Relaxed point defects in AgCuGa2O4 (P-6m2)

Each is one defect in a periodic cell, named by the atoms that it adds and removes. Nearby atoms may have rearranged, and its site needn't be the most stable one. Unless it was free, the lattice is the bulk crystal's, which may come from another functional.

One interstitial Si atom (Ag12Cu12Ga24O48Si, charge +2), loosely relaxed in r2SCAN:
97
Lattice="8.9266 5.1538 0 0 10.3076 0 0 0 11.9235" pbc="T T T"
Si 1.472 0.878 1.676
O 4.429 2.561 2.095
O 0.002 5.13 2.068
O 2.962 5.128 2.067
O 5.971 5.162 2.067
O 7.462 7.716 2.097
O 1.483 7.767 2.093
O 4.439 7.751 2.068
O 5.92 10.317 2.068
O 7.453 12.906 2.066
O 0.105 0.066 2.2
O 1.482 2.455 2.227
O 2.857 10.375 2.17
Ga 2.988 3.447 3.114
Ga 5.952 3.441 3.061
Ga 1.483 6.009 3.06
Ga 4.456 6.014 3.053
Ga 7.415 6.025 3.11
Ga 2.97 8.573 3.107
Ga 5.942 8.594 3.061
Ga 8.903 8.604 3.113
Ga 4.477 11.178 3.108
Ga 7.435 11.17 3.053
Ga 8.922 13.728 3.109
O 1.483 4.283 4.08
O 4.48 4.308 4.085
O 7.45 4.306 4.078
O 2.972 6.853 4.086
O 5.922 6.884 4.085
O 4.439 9.462 4.075
O 7.413 9.466 4.086
O 5.968 12.038 4.087
O 8.922 12.007 4.083
O 8.821 6.929 4.207
O 1.49 9.351 4.198
O 3.065 12.071 4.202
Ga 1.475 0.867 4.769
Cu 4.501 4.335 5.937
Cu 7.374 4.264 5.927
Cu 1.482 4.374 5.925
Cu 2.99 6.829 5.939
Cu 5.893 6.887 5.938
Cu 4.512 9.421 5.929
Cu 7.397 9.492 5.938
Cu 5.999 12.038 5.94
Cu 8.911 11.978 5.937
Cu 8.601 7.055 6.021
Cu 1.503 9.091 6.016
Cu 3.296 12.189 6.017
O 1.488 4.345 7.753
O 4.468 4.307 7.78
O 7.403 4.277 7.757
O 2.984 6.87 7.782
O 5.942 6.873 7.781
O 8.883 6.899 7.784
O 1.494 9.402 7.784
O 4.496 9.433 7.763
O 7.434 9.463 7.78
O 3.023 12.047 7.784
O 5.96 12.026 7.783
O 8.921 12.024 7.78
Ga 1.487 0.862 8.714
Ga 5.947 3.437 8.805
Ga 2.981 3.462 8.775
Ga 1.488 6.022 8.804
Ga 4.463 6.016 8.811
Ga 7.418 6.01 8.787
Ga 2.992 8.579 8.792
Ga 5.956 8.59 8.805
Ga 8.92 8.617 8.779
Ga 4.483 11.163 8.793
Ga 7.439 11.172 8.811
Ga 8.912 13.733 8.781
O 1.488 2.602 9.644
O 8.915 5.149 9.659
O 2.98 10.307 9.677
O 4.465 2.584 9.802
O -0.001 5.159 9.803
O 2.975 5.157 9.802
O 5.948 5.156 9.804
O 1.487 7.729 9.804
O 4.466 7.732 9.807
O 7.435 7.737 9.8
O 5.954 10.31 9.806
O 7.438 12.888 9.804
Ag 1.501 2.466 11.712
Ag 0.029 10.293 11.741
Ag 3.031 10.264 11.766
Ag 0.013 5.122 11.89
Ag 2.964 5.118 11.89
Ag 5.968 5.153 11.891
Ag 1.491 7.72 11.898
Ag 4.465 7.719 11.893
Ag 7.449 7.723 11.897
Ag 5.959 10.309 11.893
Ag 4.464 12.882 11.898
Ag 7.452 12.893 11.891

One interstitial Si atom (Ag12Cu12Ga24O48Si, charge +4), loosely relaxed in r2SCAN:
97
Lattice="8.9266 5.1538 0 0 10.3076 0 0 0 11.9235" pbc="T T T"
Si 1.488 0.86 1.707
O 0.109 0.067 2.017
O 1.485 2.449 2.018
O 2.864 10.372 2.022
O 4.428 2.558 2.095
O 0.002 5.127 2.066
O 2.969 5.127 2.068
O 5.975 5.165 2.066
O 4.439 7.748 2.069
O 7.468 7.713 2.092
O 1.486 7.769 2.094
O 5.923 10.319 2.069
O 7.459 12.903 2.069
Ga 3.029 3.466 3.119
Ga 5.973 3.451 3.059
Ga 1.486 5.985 3.058
Ga 4.462 6.012 3.064
Ga 7.384 6.046 3.115
Ga 0.001 8.528 3.117
Ga 2.974 8.529 3.118
Ga 5.925 8.604 3.057
Ga 8.87 8.62 3.115
Ga 4.515 11.198 3.119
Ga 7.438 11.167 3.064
O 1.486 4.207 4.055
O 4.506 4.306 4.095
O 7.515 4.34 4.054
O 0.012 6.829 4.094
O 2.964 6.83 4.096
O 5.92 6.903 4.094
O 8.869 6.905 4.145
O 1.489 9.386 4.148
O 4.388 9.491 4.058
O 7.396 9.459 4.095
O 3.028 12.055 4.148
O 5.982 12.057 4.096
Ga 1.482 0.86 4.822
Cu 1.487 4.292 5.928
Cu 4.504 4.32 5.949
Cu 7.446 4.3 5.928
Cu -0.001 6.821 5.948
Cu 2.976 6.824 5.949
Cu 5.904 6.9 5.948
Cu 4.465 9.448 5.931
Cu 7.391 9.475 5.948
Cu 5.994 12.047 5.949
Cu 8.613 7.052 6.006
Cu 1.493 9.092 6.008
Cu 3.287 12.197 6.008
O 1.487 4.3 7.77
O 4.471 4.3 7.785
O 7.434 4.293 7.77
O 0 6.862 7.785
O 2.976 6.862 7.785
O 5.941 6.877 7.784
O 8.891 6.893 7.791
O 1.49 9.408 7.793
O 4.469 9.445 7.772
O 7.429 9.455 7.784
O 3.011 12.044 7.793
O 5.96 12.03 7.785
Ga 1.487 0.859 8.722
Ga 5.953 3.438 8.802
Ga 2.988 3.456 8.797
Ga 1.487 6.01 8.802
Ga 4.462 6.013 8.808
Ga 7.415 6.015 8.796
Ga 2.986 8.569 8.799
Ga 5.947 8.592 8.803
Ga 8.912 8.61 8.796
Ga 4.486 11.167 8.799
Ga 7.438 11.168 8.808
Ga 8.916 13.723 8.797
O 0.008 0.007 9.733
O 1.486 2.567 9.733
O 2.965 10.313 9.735
O 4.465 2.579 9.813
O 0 5.153 9.809
O 2.972 5.152 9.809
O 5.952 5.154 9.809
O 1.487 7.728 9.813
O 4.462 7.732 9.81
O 7.435 7.733 9.811
O 5.949 10.307 9.81
O 7.439 12.888 9.81
Ag 1.482 2.68 11.775
Ag 8.834 5.105 11.775
Ag 3.065 10.254 11.778
Ag 4.469 2.58 11.9
Ag 2.981 5.165 11.89
Ag 5.935 5.156 11.888
Ag 1.487 7.723 11.899
Ag 4.469 7.718 11.89
Ag 7.43 7.736 11.897
Ag 5.966 10.308 11.89
Ag 8.917 10.32 11.888
Ag 7.432 12.874 11.891

One interstitial Si atom (Ag12Cu12Ga24O48Si), loosely relaxed in r2SCAN:
97
Lattice="8.9266 5.1538 0 0 10.3076 0 0 0 11.9235" pbc="T T T"
Si 1.362 0.791 1.7
O 1.447 2.412 2.134
O 4.435 2.563 2.078
O 2.946 5.1 2.075
O 5.964 5.158 2.086
O 1.457 7.718 2.09
O 4.404 7.736 2.077
O 7.411 7.715 2.09
O 5.886 10.314 2.074
O 8.9 10.262 2.078
O 2.809 10.364 2.133
O 7.445 12.9 2.086
O 0.055 0.037 2.339
Ga 2.967 3.406 3.117
Ga 5.939 3.432 3.077
Ga 1.461 5.979 3.064
Ga 4.437 5.993 3.064
Ga 2.928 8.548 3.122
Ga 5.905 8.589 3.063
Ga 8.864 8.575 3.121
Ga 4.43 11.18 3.117
Ga 7.405 11.158 3.062
Ga 7.4 6.025 3.164
Ga 8.913 13.71 3.164
O 1.459 4.245 4.07
O 4.461 4.299 4.09
O 7.402 4.277 4.119
O 2.954 6.803 4.092
O 5.876 6.884 4.095
O 4.401 9.454 4.07
O 7.365 9.469 4.086
O 5.95 12.026 4.092
O 8.896 11.961 4.097
O 3.07 1.777 4.162
O 8.752 6.978 4.207
O 1.487 9.249 4.202
Ga 1.447 11.137 4.988
Cu 1.464 4.312 5.931
Cu 4.477 4.329 5.944
Cu 2.979 6.779 5.948
Cu 5.86 6.872 5.945
Cu 4.456 9.424 5.93
Cu 7.369 9.498 5.942
Cu 8.882 11.936 5.947
Cu 5.981 12.02 5.947
Cu 3.344 1.948 6.012
Cu 7.342 4.242 5.954
Cu 8.506 7.138 6.04
Cu 1.495 8.937 6.035
O 1.465 4.311 7.774
O 4.444 4.291 7.793
O 2.961 6.843 7.797
O 5.91 6.857 7.792
O 8.84 6.901 7.817
O 1.474 9.352 7.815
O 4.466 9.417 7.773
O 7.41 9.446 7.791
O 3.018 12.046 7.806
O 5.942 12.007 7.796
O 8.896 11.993 7.793
O 7.371 14.56 7.777
Ga 1.466 11.151 8.666
Ga 2.957 3.432 8.801
Ga 1.467 5.996 8.81
Ga 4.438 5.995 8.815
Ga 7.384 5.998 8.791
Ga 2.962 8.562 8.811
Ga 5.928 8.577 8.807
Ga 8.897 8.588 8.81
Ga 4.454 11.149 8.801
Ga 7.413 11.149 8.815
Ga 5.925 13.726 8.814
Ga 8.888 13.701 8.79
O 8.862 5.116 9.639
O 1.466 2.562 9.705
O 2.953 10.295 9.707
O 4.456 2.573 9.817
O 2.956 5.138 9.811
O 5.923 5.142 9.818
O 1.463 7.694 9.82
O 4.442 7.714 9.81
O 7.394 7.727 9.819
O 5.932 10.293 9.808
O 8.903 10.293 9.811
O 7.417 12.865 9.818
Ag 0.489 0.284 11.573
Ag 1.58 2.82 11.811
Ag 3.232 10.274 11.812
Ag 4.512 2.604 11.905
Ag -0.001 5.197 11.904
Ag 3.014 5.213 11.903
Ag 6.028 5.166 11.91
Ag 4.493 7.71 11.903
Ag 7.477 7.711 11.911
Ag 1.486 7.772 11.912
Ag 6.02 10.314 11.902
Ag 7.486 12.951 11.91

One interstitial Si atom (Ag12Cu12Ga24O48Si, charge +1, atomic moments summing to 0.9 μB), loosely relaxed in r2SCAN:
97
Lattice="8.9266 5.1538 0 0 10.3076 0 0 0 11.9235" pbc="T T T"
Si 1.379 0.802 1.708
O 1.454 2.428 2.142
O 4.423 2.556 2.083
O 2.944 5.105 2.075
O 5.958 5.154 2.083
O 1.461 7.732 2.095
O 4.411 7.737 2.078
O 7.424 7.711 2.097
O 5.891 10.309 2.074
O 8.904 10.266 2.076
O 2.828 10.36 2.135
O 7.44 12.897 2.084
O 0.057 0.037 2.319
Ga 2.963 3.409 3.119
Ga 5.934 3.429 3.075
Ga 1.462 5.989 3.07
Ga 4.439 5.994 3.065
Ga 7.404 6.017 3.149
Ga 2.935 8.555 3.122
Ga 5.916 8.583 3.07
Ga 8.873 8.576 3.122
Ga 4.432 11.173 3.118
Ga 7.409 11.16 3.064
Ga 8.91 13.717 3.148
O 1.461 4.254 4.075
O 4.453 4.291 4.091
O 7.403 4.277 4.11
O 2.957 6.816 4.092
O 5.891 6.876 4.096
O 4.411 9.45 4.074
O 7.379 9.464 4.092
O 5.942 12.021 4.091
O 8.898 11.976 4.096
O 3.048 1.761 4.176
O 8.78 6.958 4.211
O 1.487 9.284 4.207
Ga 1.444 0.836 4.907
Cu 7.337 4.237 5.946
Cu 1.465 4.325 5.935
Cu 4.472 4.32 5.948
Cu 2.978 6.788 5.949
Cu 5.865 6.875 5.948
Cu 4.472 9.418 5.935
Cu 7.371 9.494 5.948
Cu 8.887 11.947 5.948
Cu 5.974 12.019 5.948
Cu 3.312 1.913 6.015
Cu 8.544 7.119 6.035
Cu 1.51 8.994 6.032
O 1.465 4.314 7.778
O 4.44 4.288 7.796
O 2.962 6.844 7.797
O 5.911 6.858 7.793
O 8.847 6.9 7.808
O 1.476 9.362 7.807
O 4.469 9.417 7.778
O 7.41 9.448 7.796
O 3.008 12.041 7.803
O 5.936 12.005 7.798
O 8.896 11.995 7.793
O 7.368 14.559 7.769
Ga 1.463 11.151 8.679
Ga 2.955 3.434 8.802
Ga 1.466 6 8.812
Ga 4.439 5.995 8.818
Ga 7.385 5.995 8.785
Ga 2.963 8.562 8.809
Ga 5.931 8.575 8.811
Ga 8.897 8.59 8.809
Ga 4.453 11.147 8.802
Ga 7.413 11.152 8.819
Ga 5.923 13.726 8.815
Ga 8.886 13.704 8.783
O 8.864 15.424 9.636
O 1.465 2.562 9.704
O 2.953 10.294 9.707
O 4.452 2.569 9.825
O 2.954 5.141 9.82
O 5.924 5.141 9.818
O 1.462 7.702 9.819
O 4.443 7.715 9.818
O 7.402 7.722 9.818
O 5.931 10.293 9.82
O 8.904 10.296 9.819
O 7.415 12.866 9.818
Ag 0.46 0.271 11.563
Ag 1.565 2.815 11.807
Ag 3.217 10.264 11.807
Ag 4.496 2.597 11.909
Ag 3.007 5.209 11.907
Ag 6.021 5.16 11.908
Ag 4.489 7.705 11.906
Ag 7.473 7.703 11.912
Ag 1.477 7.774 11.911
Ag 6.014 10.307 11.906
Ag 8.917 10.347 11.907
Ag 7.476 12.947 11.908

One interstitial Si atom (Ag12Cu12Ga24O48Si, charge +3, atomic moments summing to 0.8 μB), loosely relaxed in r2SCAN:
97
Lattice="8.9266 5.1538 0 0 10.3076 0 0 0 11.9235" pbc="T T T"
Si 1.485 0.859 1.655
O 0.101 0.06 2.097
O 1.485 2.457 2.099
O 4.43 2.559 2.092
O 0.002 5.127 2.067
O 2.967 5.126 2.069
O 5.974 5.163 2.067
O 4.438 7.75 2.068
O 7.465 7.714 2.089
O 1.485 7.766 2.091
O 5.921 10.317 2.068
O 2.868 10.368 2.095
O 7.457 12.904 2.068
Ga 5.963 3.444 3.061
Ga 3.006 3.45 3.112
Ga 1.485 5.997 3.06
Ga 4.461 6.013 3.058
Ga 7.407 6.033 3.109
Ga 0.001 8.554 3.111
Ga 2.97 8.555 3.111
Ga 5.935 8.597 3.06
Ga 8.892 8.604 3.109
Ga 4.49 11.186 3.111
Ga 7.436 11.167 3.058
O 1.486 4.242 4.067
O 4.492 4.305 4.088
O 7.483 4.322 4.066
O 0.004 6.84 4.087
O 2.968 6.841 4.089
O 5.925 6.891 4.087
O 4.416 9.474 4.067
O 7.408 9.459 4.087
O 5.973 12.045 4.089
O 8.85 6.915 4.172
O 1.488 9.366 4.173
O 3.045 12.064 4.174
Ga 1.48 0.861 4.805
Cu 1.486 4.323 5.928
Cu 4.501 4.326 5.941
Cu 7.415 4.284 5.928
Cu 2.984 6.825 5.942
Cu 5.902 6.891 5.94
Cu 4.485 9.436 5.93
Cu 7.398 9.481 5.94
Cu 5.996 12.041 5.943
Cu 8.919 11.976 5.941
Cu 8.608 7.055 6.011
Cu 1.497 9.087 6.012
Cu 3.292 12.196 6.012
O 1.489 4.314 7.767
O 4.469 4.301 7.782
O 7.423 4.286 7.767
O 2.98 6.865 7.783
O 5.944 6.874 7.782
O 8.892 6.893 7.79
O 1.491 9.408 7.79
O 4.48 9.441 7.769
O 7.435 9.456 7.782
O 3.013 12.045 7.791
O 5.959 12.027 7.783
O 8.925 12.02 7.782
Ga 1.488 0.859 8.731
Ga 5.95 3.437 8.802
Ga 2.984 3.455 8.795
Ga 1.488 6.016 8.802
Ga 4.464 6.013 8.807
Ga 7.419 6.012 8.794
Ga 2.988 8.575 8.797
Ga 5.953 8.59 8.802
Ga 8.918 8.609 8.794
Ga 4.483 11.165 8.798
Ga 7.439 11.168 8.807
Ga 8.916 13.729 8.794
O 0.001 0.002 9.71
O 1.488 2.577 9.71
O 2.974 10.31 9.714
O 4.467 2.58 9.809
O 0 5.156 9.805
O 2.974 5.156 9.806
O 5.95 5.154 9.806
O 1.488 7.728 9.809
O 4.465 7.731 9.806
O 7.436 7.733 9.808
O 5.952 10.307 9.806
O 7.438 12.886 9.806
Ag 1.485 2.673 11.771
Ag 8.841 5.107 11.771
Ag 3.064 10.256 11.774
Ag 4.467 2.58 11.898
Ag 2.979 5.163 11.891
Ag 5.938 5.154 11.89
Ag 1.486 7.726 11.898
Ag 4.469 7.718 11.89
Ag 7.434 7.733 11.896
Ag 5.964 10.308 11.891
Ag 8.919 10.319 11.89
Ag 7.432 12.876 11.891
